Relaxed structures from a DFT study of Pt on Ti's site at the coherent twin boundary through the cations on (111) in TiN (Fm-3m)

They can include metastable forms and reference structures, such as a clean host or a free molecule. Learned potentials proposed many of the starting structures, and made any amorphous part.

A guest at one site (N126PtTi125), relaxed in r2SCAN:
252
Lattice="8.9782 0 0 -4.4891 7.7754 0 0 0 34.3876" pbc="T T T"
Ti 1.496 0.864 1.136
Ti 4.49 0.867 1.149
Ti 7.481 0.867 1.149
Ti -0.003 3.455 1.149
Ti 2.996 3.455 1.149
Ti 5.985 3.456 1.135
Ti -1.498 6.045 1.149
Ti 1.496 6.048 1.116
Ti 4.491 6.045 1.149
N 0.002 1.727 2.367
N 2.991 1.727 2.367
N 5.985 1.731 2.359
N -1.499 4.318 2.359
N 1.496 4.312 2.354
N 4.492 4.318 2.359
N -2.993 6.913 2.367
N -0.006 6.915 2.354
N 2.999 6.915 2.354
Ti 0.016 0.009 3.595
Ti 2.977 0.009 3.595
Ti 1.496 2.574 3.595
Ti 4.498 2.597 3.58
Ti 7.473 2.597 3.58
Ti 0.011 5.19 3.561
Ti 2.982 5.19 3.561
Ti 5.985 5.173 3.58
Ti 1.496 7.763 3.561
N 1.496 0.864 4.843
N 4.487 0.874 4.809
N 7.484 0.874 4.809
N -0.007 3.449 4.809
N 3 3.449 4.809
N 5.985 3.456 4.822
N -1.506 6.044 4.809
N 1.496 6.048 4.757
N 4.499 6.044 4.809
Ti 5.985 1.731 6.034
Ti -1.499 4.318 6.034
Ti 4.492 4.318 6.034
Ti 1.496 4.364 5.983
Ti 0.039 6.889 5.983
Ti 2.954 6.889 5.983
Ti 0.024 1.714 6.083
Ti 2.969 1.714 6.083
Ti -2.993 6.939 6.083
N -1.483 2.584 7.237
N 4.476 2.584 7.237
N 1.496 2.759 7.164
N -2.993 5.199 7.237
N 0.003 5.185 7.22
N 2.99 5.185 7.22
N -1.351 7.692 7.164
N 4.344 7.692 7.164
N 1.496 7.772 7.22
Ti 4.498 0.828 8.524
Ti 7.473 0.828 8.524
Pt 1.496 0.864 8.524
Ti 0.027 3.481 8.524
Ti 2.966 3.481 8.524
Ti 5.985 3.456 8.524
Ti 1.496 6.048 8.524
Ti -1.461 6.058 8.524
Ti 4.454 6.058 8.524
N -1.483 2.584 9.811
N 4.476 2.584 9.811
N -2.993 5.199 9.811
N 0.003 5.185 9.828
N 2.99 5.185 9.828
N 1.496 7.772 9.828
N 1.496 2.759 9.884
N -1.351 7.692 9.884
N 4.344 7.692 9.884
Ti 0.024 1.714 10.966
Ti 2.969 1.714 10.966
Ti 5.985 1.731 11.014
Ti -1.499 4.318 11.014
Ti 4.492 4.318 11.014
Ti -2.993 6.939 10.966
Ti 1.496 4.364 11.066
Ti 0.039 6.889 11.066
Ti 2.954 6.889 11.066
N 1.496 0.864 12.205
N 4.487 0.874 12.239
N 7.484 0.874 12.239
N -0.007 3.449 12.239
N 3 3.449 12.239
N 5.985 3.456 12.226
N -1.506 6.044 12.239
N 4.499 6.044 12.239
N 1.496 6.048 12.291
Ti 0.016 0.009 13.453
Ti 2.977 0.009 13.453
Ti 1.496 2.574 13.453
Ti 4.498 2.597 13.469
Ti 7.473 2.597 13.469
Ti 0.011 5.19 13.487
Ti 2.982 5.19 13.487
Ti 5.985 5.173 13.469
Ti 1.496 7.763 13.487
N 0.002 1.727 14.682
N 2.991 1.727 14.682
N 5.985 1.731 14.689
N -1.499 4.318 14.689
N 1.496 4.312 14.695
N 4.492 4.318 14.689
N -2.993 6.913 14.682
N -0.006 6.915 14.695
N 2.999 6.915 14.695
Ti 1.496 0.864 15.912
Ti 4.49 0.867 15.899
Ti 7.481 0.867 15.899
Ti -0.003 3.455 15.899
Ti 2.996 3.455 15.899
Ti 5.985 3.456 15.914
Ti -1.498 6.045 15.899
Ti 1.496 6.048 15.933
Ti 4.491 6.045 15.899
N -0.001 0 17.126
N 2.993 0 17.126
N 5.985 0.002 17.129
N -1.495 2.591 17.128
N 1.496 2.592 17.126
N 4.487 2.591 17.128
N -2.993 5.186 17.128
N -0.002 5.182 17.129
N 2.995 5.182 17.129
Ti 5.985 1.724 18.348
Ti -1.493 4.322 18.348
Ti 4.486 4.322 18.348
Ti 0 1.728 18.352
Ti 2.993 1.728 18.352
Ti 1.496 4.316 18.35
Ti -2.993 6.911 18.352
Ti -0.003 6.913 18.35
Ti 2.996 6.913 18.35
N 1.496 0.864 19.566
N 4.489 0.864 19.568
N 7.482 0.864 19.568
N 0 3.456 19.568
N 2.993 3.456 19.568
N 5.985 3.456 19.565
N -1.496 6.047 19.568
N 1.496 6.048 19.565
N 4.489 6.047 19.568
Ti 0 0 20.78
Ti 2.993 0 20.78
Ti 5.985 0 20.783
Ti -1.496 2.591 20.781
Ti 1.496 2.592 20.78
Ti 4.489 2.591 20.781
Ti -2.993 5.184 20.781
Ti 0 5.183 20.783
Ti 2.993 5.183 20.783
N 0 1.728 22.017
N 2.993 1.728 22.017
N 5.985 1.728 22.017
N -1.496 4.32 22.017
N 1.496 4.319 22.017
N 4.489 4.32 22.017
N -2.993 6.912 22.017
N -0.001 6.912 22.017
N 2.994 6.912 22.017
Ti 1.496 0.864 23.235
Ti 4.49 0.863 23.237
Ti 7.481 0.863 23.237
Ti 0 3.457 23.237
Ti 2.993 3.457 23.237
Ti 5.985 3.456 23.234
Ti -1.496 6.047 23.237
Ti 1.496 6.048 23.235
Ti 4.488 6.047 23.237
N 0 0 24.425
N 2.993 0 24.425
N 5.985 0 24.425
N -1.496 2.592 24.425
N 1.496 2.592 24.425
N 4.489 2.592 24.425
N -2.993 5.184 24.425
N 0 5.184 24.425
N 2.993 5.184 24.425
Ti 0 1.728 25.718
Ti 2.993 1.728 25.718
Ti 5.985 1.728 25.718
Ti -1.497 4.319 25.718
Ti 1.496 4.319 25.718
Ti 4.49 4.319 25.718
Ti -2.993 6.911 25.718
Ti 0 6.912 25.718
Ti 2.993 6.912 25.718
N 0 0 27.012
N 2.993 0 27.012
N 5.985 0 27.011
N -1.496 2.592 27.012
N 1.496 2.592 27.012
N 4.489 2.592 27.012
N -2.993 5.184 27.012
N 0 5.184 27.011
N 2.993 5.184 27.011
Ti 1.496 0.864 28.201
Ti 4.49 0.863 28.199
Ti 7.481 0.863 28.199
Ti 0 3.457 28.199
Ti 2.993 3.457 28.199
Ti 5.985 3.456 28.203
Ti -1.496 6.047 28.199
Ti 1.496 6.048 28.201
Ti 4.488 6.047 28.199
N 0 1.728 29.419
N 2.993 1.728 29.419
N 5.985 1.728 29.419
N -1.496 4.32 29.419
N 1.496 4.319 29.419
N 4.489 4.32 29.419
N -2.993 6.912 29.419
N -0.001 6.912 29.419
N 2.994 6.912 29.419
Ti 0 0 30.656
Ti 2.993 0 30.656
Ti 5.985 0 30.653
Ti -1.496 2.591 30.655
Ti 1.496 2.592 30.656
Ti 4.489 2.591 30.655
Ti -2.993 5.184 30.655
Ti 0 5.183 30.653
Ti 2.993 5.183 30.653
N 1.496 0.864 31.87
N 4.489 0.864 31.868
N 7.482 0.864 31.868
N 0 3.456 31.868
N 2.993 3.456 31.868
N 5.985 3.456 31.871
N -1.496 6.047 31.868
N 1.496 6.048 31.871
N 4.489 6.047 31.868
Ti 0 1.728 33.085
Ti 2.993 1.728 33.085
Ti 5.985 1.724 33.088
Ti -1.493 4.322 33.088
Ti 1.496 4.316 33.086
Ti 4.486 4.322 33.088
Ti -2.993 6.911 33.085
Ti -0.003 6.913 33.086
Ti 2.996 6.913 33.086
N -0.001 0 34.31
N 2.993 0 34.31
N 5.985 0.002 34.307
N -1.495 2.591 34.308
N 1.496 2.592 34.31
N 4.487 2.591 34.308
N -2.993 5.186 34.308
N -0.002 5.182 34.307
N 2.995 5.182 34.307

A guest at one site (N126PtTi125), relaxed in r2SCAN:
252
Lattice="8.9782 0 0 -4.4891 7.7754 0 0 0 34.3876" pbc="T T T"
Ti 1.502 0.867 1.131
Ti 4.484 0.867 1.131
Ti 7.482 0.871 1.126
Ti 2.993 3.449 1.131
Ti -0.007 3.46 1.124
Ti 5.993 3.46 1.124
Ti -1.496 6.039 1.124
Ti 1.49 6.044 1.126
Ti 4.495 6.044 1.126
N 0.003 1.739 2.35
N 5.983 1.739 2.35
N 1.488 4.312 2.35
N 4.497 4.312 2.35
N -2.982 6.908 2.35
N -0.01 6.908 2.35
N 2.993 6.911 2.332
N 2.993 1.728 2.358
N -1.496 4.32 2.367
Ti 2.993 5.208 3.515
Ti 1.517 7.763 3.515
Ti 4.468 7.763 3.515
Ti 1.457 2.614 3.552
Ti 4.528 2.614 3.552
Ti 7.482 2.58 3.595
Ti 0.01 5.189 3.595
Ti 5.975 5.189 3.595
Ti -1.496 7.73 3.552
N 1.305 0.753 4.756
N 4.681 0.753 4.756
N 7.482 0.863 4.814
N 0.01 3.45 4.832
N 5.976 3.45 4.832
N 2.993 3.677 4.756
N 1.497 6.048 4.814
N 4.488 6.048 4.814
N -1.496 6.059 4.832
Pt 2.993 1.728 5.505
Ti -1.496 4.32 6.042
Ti 2.993 6.911 5.992
Ti 0.053 1.738 6.089
Ti 5.933 1.738 6.089
Ti 1.514 4.269 6.089
Ti 4.472 4.269 6.089
Ti -2.957 6.952 6.089
Ti -0.035 6.952 6.089
N 0.006 0.004 7.247
N 5.979 0.004 7.247
N 7.482 2.577 7.236
N 0.013 5.191 7.236
N 2.993 5.176 7.247
N 5.972 5.191 7.236
N 1.412 2.64 7.348
N 4.573 2.64 7.348
N -1.496 7.678 7.348
Ti 7.482 0.846 8.533
Ti 1.512 0.873 8.538
Ti 4.473 0.873 8.538
Ti 2.993 3.438 8.538
Ti 1.512 6.056 8.533
Ti 4.474 6.056 8.533
Ti -0.03 3.473 8.584
Ti 6.016 3.473 8.584
Ti -1.496 6.013 8.584
N 0.003 0.002 9.84
N 5.982 0.002 9.84
N 7.482 2.585 9.846
N 0.006 5.187 9.846
N 2.993 5.18 9.84
N 5.979 5.187 9.846
N 1.491 2.595 9.86
N 4.495 2.595 9.86
N -1.496 7.769 9.86
Ti -0.002 1.726 11.013
Ti 2.993 1.728 11.039
Ti 5.988 1.726 11.013
Ti 1.497 4.323 11.013
Ti 4.489 4.323 11.013
Ti -2.995 6.91 11.013
Ti 0.003 6.91 11.013
Ti 2.993 6.911 11.041
Ti -1.496 4.32 11.055
N 1.494 0.863 12.249
N 4.491 0.863 12.249
N 7.482 0.865 12.247
N 0.002 3.455 12.249
N 2.993 3.458 12.249
N 5.983 3.455 12.249
N -1.496 6.05 12.249
N 1.496 6.047 12.247
N 4.49 6.047 12.247
Ti 0.004 0.002 13.486
Ti 5.982 0.002 13.486
Ti 1.492 2.595 13.485
Ti 4.494 2.595 13.485
Ti 7.482 2.584 13.489
Ti 0.006 5.187 13.489
Ti 2.993 5.179 13.486
Ti 5.979 5.187 13.489
Ti -1.496 7.77 13.485
N 0 1.728 14.697
N 2.993 1.728 14.692
N 5.985 1.728 14.697
N -1.496 4.32 14.692
N 1.497 4.319 14.697
N 4.489 4.319 14.697
N -2.993 6.912 14.697
N 0 6.912 14.697
N 2.993 6.911 14.692
Ti 1.495 0.863 15.907
Ti 4.49 0.863 15.907
Ti 7.482 0.865 15.91
Ti 0 3.456 15.909
Ti 2.993 3.457 15.907
Ti 5.985 3.456 15.909
Ti -1.496 6.048 15.909
Ti 1.495 6.047 15.91
Ti 4.49 6.047 15.91
N 0 0 17.133
N 2.993 0.001 17.132
N 5.986 0 17.133
N -1.496 2.593 17.133
N 1.497 2.591 17.132
N 4.489 2.591 17.132
N -2.992 5.183 17.133
N -0.001 5.183 17.133
N 2.993 5.184 17.133
Ti 0 1.727 18.357
Ti 2.993 1.728 18.356
Ti 5.985 1.727 18.357
Ti -1.496 4.32 18.356
Ti 1.497 4.32 18.357
Ti 4.489 4.32 18.357
Ti -2.993 6.912 18.357
Ti 0 6.912 18.357
Ti 2.993 6.911 18.356
N 1.496 0.864 19.569
N 4.489 0.864 19.569
N 7.482 0.864 19.569
N 0 3.456 19.569
N 2.993 3.456 19.569
N 5.986 3.456 19.569
N -1.496 6.047 19.569
N 1.497 6.048 19.569
N 4.489 6.048 19.569
Ti 0 0 20.781
Ti 2.993 0.001 20.779
Ti 5.986 0 20.781
Ti -1.496 2.592 20.781
Ti 1.497 2.591 20.779
Ti 4.489 2.591 20.779
Ti -2.992 5.183 20.781
Ti 0 5.183 20.781
Ti 2.993 5.184 20.781
N 0 1.728 22.017
N 2.993 1.728 22.018
N 5.985 1.728 22.017
N -1.496 4.32 22.018
N 1.496 4.32 22.017
N 4.489 4.32 22.017
N -2.993 6.912 22.017
N 0 6.912 22.017
N 2.993 6.911 22.018
Ti 1.497 0.864 23.236
Ti 4.489 0.864 23.236
Ti 7.482 0.864 23.236
Ti 0 3.456 23.235
Ti 2.993 3.455 23.236
Ti 5.986 3.456 23.235
Ti -1.496 6.047 23.235
Ti 1.497 6.048 23.236
Ti 4.489 6.048 23.236
N 0 0 24.421
N 2.993 -0.001 24.421
N 5.986 0 24.421
N -1.496 2.592 24.422
N 1.496 2.592 24.421
N 4.49 2.592 24.421
N -2.993 5.184 24.422
N 0 5.184 24.422
N 2.993 5.184 24.421
Ti 0.001 1.728 25.713
Ti 2.993 1.728 25.712
Ti 5.985 1.728 25.713
Ti -1.496 4.32 25.715
Ti 1.497 4.319 25.713
Ti 4.489 4.319 25.713
Ti -2.992 6.912 25.713
Ti 0 6.912 25.713
Ti 2.993 6.911 25.714
N 0 0 27.006
N 2.993 0 27.006
N 5.985 0 27.006
N -1.496 2.592 27.006
N 1.497 2.592 27.006
N 4.489 2.592 27.006
N -2.993 5.184 27.006
N 0 5.184 27.006
N 2.993 5.183 27.006
Ti 1.498 0.865 28.195
Ti 4.488 0.865 28.195
Ti 7.482 0.864 28.19
Ti 0 3.456 28.191
Ti 2.993 3.454 28.195
Ti 5.985 3.456 28.191
Ti -1.496 6.048 28.191
Ti 1.496 6.047 28.19
Ti 4.489 6.047 28.19
N 0 1.728 29.41
N 2.993 1.728 29.407
N 5.986 1.728 29.41
N -1.496 4.32 29.408
N 1.496 4.32 29.41
N 4.49 4.32 29.41
N -2.993 6.911 29.41
N 0 6.911 29.41
N 2.993 6.911 29.409
Ti 2.993 0.004 30.645
Ti 5.987 -0.001 30.648
Ti 8.977 -0.001 30.648
Ti -1.496 2.591 30.648
Ti 1.5 2.59 30.645
Ti 4.485 2.59 30.645
Ti -2.994 5.184 30.648
Ti 0.001 5.184 30.648
Ti 2.993 5.185 30.648
N 1.496 0.864 31.859
N 4.489 0.864 31.859
N 7.482 0.864 31.86
N -0.001 3.456 31.857
N 2.993 3.456 31.859
N 5.986 3.456 31.857
N -1.496 6.047 31.857
N 1.496 6.047 31.86
N 4.489 6.047 31.86
Ti -0.001 1.731 33.071
Ti 2.993 1.728 33.08
Ti 5.986 1.731 33.071
Ti -1.496 4.32 33.079
Ti 1.493 4.319 33.071
Ti 4.492 4.319 33.071
Ti -2.991 6.909 33.071
Ti -0.002 6.909 33.071
Ti 2.993 6.911 33.063
N 0.001 0 34.29
N 5.985 0 34.29
N -1.496 2.594 34.291
N 1.495 2.593 34.298
N 4.491 2.593 34.298
N -2.991 5.183 34.291
N -0.002 5.183 34.291
N 2.993 5.183 34.29
N -1.496 7.773 34.298

A guest at one site (N126PtTi125), relaxed in r2SCAN:
252
Lattice="8.9782 0 0 -4.4891 7.7754 0 0 0 34.3876" pbc="T T T"
Ti 4.489 0.87 1.143
Ti 0 3.494 1.08
Ti 2.998 3.453 1.143
Ti 5.98 3.453 1.143
Ti -1.463 6.028 1.08
Ti 1.463 6.028 1.08
Ti 1.479 0.854 1.152
Ti 7.499 0.854 1.152
Ti 4.489 6.068 1.152
N 0 1.81 2.245
N -2.922 6.87 2.245
N 2.922 6.87 2.245
N 2.992 1.727 2.358
N 5.986 1.727 2.358
N -1.502 4.316 2.359
N 1.502 4.316 2.359
N 4.489 4.321 2.358
N 0 6.918 2.359
Ti -1.463 2.554 3.553
Ti 1.463 2.554 3.553
Ti 4.489 2.592 3.608
Ti -3.009 5.231 3.553
Ti 0 5.184 3.582
Ti 3.009 5.231 3.553
Ti -1.545 7.766 3.553
Ti 1.545 7.766 3.553
Pt 0 0 4.149
N 4.489 0.861 4.823
N 0 3.443 4.814
N 2.99 3.457 4.823
N 5.988 3.457 4.823
N -1.507 6.054 4.814
N 1.507 6.054 4.814
N 1.689 0.975 4.878
N 7.289 0.975 4.878
N 4.489 5.825 4.878
Ti -1.495 4.32 6.019
Ti 1.495 4.32 6.019
Ti 0 6.91 6.019
Ti 3.006 1.736 6.125
Ti 5.972 1.736 6.125
Ti 0 1.772 6.087
Ti 4.489 4.304 6.125
Ti -2.954 6.889 6.087
Ti 2.954 6.889 6.087
N 0 0 7.25
N 0 5.184 7.231
N -1.488 2.597 7.251
N 1.488 2.597 7.251
N 4.489 2.592 7.271
N -2.984 5.189 7.251
N 2.984 5.189 7.251
N -1.496 7.766 7.251
N 1.496 7.766 7.251
Ti 1.491 0.861 8.549
Ti 4.489 0.851 8.548
Ti 7.487 0.861 8.549
Ti 0 3.466 8.545
Ti 2.981 3.462 8.548
Ti 5.997 3.462 8.548
Ti -1.487 6.042 8.545
Ti 1.487 6.042 8.545
Ti 4.489 6.054 8.549
N 0 0 9.838
N 2.991 0.001 9.839
N 5.988 0.001 9.839
N -1.496 2.59 9.839
N 1.496 2.59 9.839
N 4.489 2.592 9.841
N -2.994 5.185 9.839
N 0 5.184 9.833
N 2.994 5.185 9.839
Ti 0 1.729 11.029
Ti 2.992 1.728 11.029
Ti 5.986 1.728 11.029
Ti -1.495 4.32 11.03
Ti 1.495 4.32 11.03
Ti 4.489 4.32 11.029
Ti -2.991 6.911 11.029
Ti 0 6.91 11.03
Ti 2.991 6.911 11.029
N 1.497 0.864 12.244
N 4.489 0.863 12.242
N 7.482 0.864 12.244
N 0 3.456 12.244
N 2.992 3.456 12.242
N 5.986 3.456 12.242
N -1.497 6.048 12.244
N 1.497 6.048 12.244
N 4.489 6.047 12.244
Ti 0 0 13.48
Ti 2.993 0 13.479
Ti 5.985 0 13.479
Ti -1.496 2.592 13.479
Ti 1.496 2.592 13.479
Ti 4.489 2.592 13.477
Ti -2.993 5.183 13.479
Ti 0 5.184 13.477
Ti 2.993 5.183 13.479
N 0 1.728 14.692
N 2.993 1.728 14.691
N 5.986 1.728 14.691
N -1.496 4.32 14.692
N 1.496 4.32 14.692
N 4.489 4.32 14.691
N -2.993 6.911 14.692
N 0 6.911 14.692
N 2.993 6.911 14.692
Ti 1.496 0.864 15.906
Ti 4.489 0.865 15.906
Ti 7.482 0.864 15.906
Ti 0 3.456 15.906
Ti 2.993 3.455 15.906
Ti 5.985 3.455 15.906
Ti -1.496 6.047 15.906
Ti 1.496 6.047 15.906
Ti 4.489 6.048 15.906
N 0 0 17.128
N 2.993 0 17.128
N 5.985 0 17.128
N -1.497 2.592 17.128
N 1.497 2.592 17.128
N 4.489 2.592 17.127
N -2.993 5.183 17.128
N 0 5.184 17.127
N 2.993 5.183 17.128
Ti 0 1.728 18.35
Ti 2.993 1.728 18.35
Ti 5.985 1.728 18.35
Ti 4.489 4.319 18.35
Ti -2.993 6.912 18.35
Ti 2.993 6.912 18.35
Ti -1.496 4.32 18.35
Ti 1.496 4.32 18.35
Ti 0 6.911 18.35
N 1.496 0.864 19.564
N 4.489 0.864 19.564
N 7.482 0.864 19.564
N 0 3.456 19.565
N 2.993 3.456 19.564
N 5.985 3.456 19.564
N -1.497 6.048 19.565
N 1.497 6.048 19.565
N 4.489 6.048 19.564
Ti 0 0 20.777
Ti 2.993 0 20.776
Ti 5.985 0 20.776
Ti -1.496 2.592 20.776
Ti 1.496 2.592 20.776
Ti 4.489 2.592 20.777
Ti -2.993 5.183 20.776
Ti 0 5.184 20.776
Ti 2.993 5.183 20.776
N 0 1.728 22.011
N 2.993 1.728 22.012
N 5.986 1.728 22.012
N -1.496 4.32 22.012
N 1.496 4.32 22.012
N 4.489 4.32 22.012
N -2.993 6.911 22.011
N 0 6.911 22.012
N 2.993 6.911 22.011
Ti 1.496 0.864 23.23
Ti 4.489 0.864 23.23
Ti 7.482 0.864 23.23
Ti 0 3.456 23.23
Ti 2.993 3.455 23.23
Ti 5.985 3.455 23.23
Ti -1.496 6.048 23.23
Ti 1.496 6.048 23.23
Ti 4.489 6.047 23.23
N 0 0 24.415
N 2.992 0 24.415
N 5.986 0 24.415
N -1.496 2.592 24.415
N 1.496 2.592 24.415
N 4.489 2.592 24.417
N -2.993 5.184 24.415
N 0 5.184 24.415
N 2.993 5.184 24.415
Ti 0 1.727 25.707
Ti 2.993 1.728 25.707
Ti 5.986 1.728 25.707
Ti -1.497 4.32 25.708
Ti 1.497 4.32 25.708
Ti 4.489 4.32 25.707
Ti -2.993 6.912 25.707
Ti 0 6.912 25.708
Ti 2.993 6.912 25.707
N 0 0 26.999
N 2.993 0.001 26.999
N 5.985 0.001 26.999
N -1.497 2.592 26.999
N 1.497 2.592 26.999
N 4.489 2.592 27.001
N -2.993 5.183 26.999
N 0 5.184 27.001
N 2.993 5.183 26.999
Ti 1.498 0.865 28.186
Ti 4.489 0.865 28.194
Ti 7.481 0.865 28.186
Ti 0 3.455 28.182
Ti 2.993 3.455 28.194
Ti 5.985 3.455 28.194
Ti -1.497 6.048 28.182
Ti 1.497 6.048 28.182
Ti 4.489 6.046 28.186
N 0 1.729 29.403
N 2.991 1.727 29.402
N 5.987 1.727 29.402
N -1.497 4.32 29.403
N 1.497 4.32 29.403
N 4.489 4.321 29.402
N -2.992 6.911 29.403
N 0 6.912 29.403
N 2.992 6.911 29.403
Ti 0 0 30.647
Ti 2.991 0.007 30.64
Ti 5.987 0.007 30.64
Ti 1.502 2.587 30.64
Ti 4.489 2.592 30.631
Ti 7.477 2.587 30.64
Ti 0 5.184 30.631
Ti 2.999 5.181 30.64
Ti 5.979 5.181 30.64
N 0 3.452 31.846
N -1.499 6.049 31.846
N 1.499 6.049 31.846
N 1.498 0.865 31.855
N 4.489 0.865 31.852
N 7.481 0.865 31.855
N 2.993 3.455 31.852
N 5.985 3.455 31.852
N 4.489 6.046 31.855
Ti 0 1.727 33.058
Ti 2.994 1.729 33.073
Ti 5.984 1.729 33.073
Ti -1.49 4.323 33.065
Ti 1.49 4.323 33.065
Ti 4.489 4.318 33.073
Ti -2.993 6.912 33.058
Ti 0 6.904 33.065
Ti 2.993 6.912 33.058
N 0 5.184 34.247
N 0 0 34.284
N 2.994 0.003 34.288
N 5.984 0.003 34.288
N 1.5 2.592 34.288
N 4.489 2.592 34.299
N 7.479 2.592 34.288
N 2.995 5.181 34.288
N 5.984 5.181 34.288
